Relaxed surfaces of Ni5TaTe2 (I4/mmm)

Miller indices refer to the conventional cell with roughly a = 3.7 Å, c = 19.5 Å. A slab's termination, or an adsorbate's site, needn't be the most stable one. Unless it was free, the lattice is the bulk crystal's, which may come from another functional.

A (001) slab (10 Ni, 2 Ta and 4 Te atoms), relaxed in r2SCAN:
16
Lattice="3.7495 0 0 0 3.7495 0 0 0 31.2726" pbc="T T F"
Te 0 0 7.446
Ni 1.875 0 9.112
Ni 0 1.875 9.112
Ni 0 0 10.818
Ta 1.875 1.875 10.818
Ni 1.875 0 12.523
Ni 0 1.875 12.523
Te 0 0 14.192
Te 1.875 1.875 17.081
Ni 1.875 0 18.749
Ni 0 1.875 18.749
Ta 0 0 20.454
Ni 1.875 1.875 20.454
Ni 1.875 0 22.161
Ni 0 1.875 22.161
Te 1.875 1.875 23.826
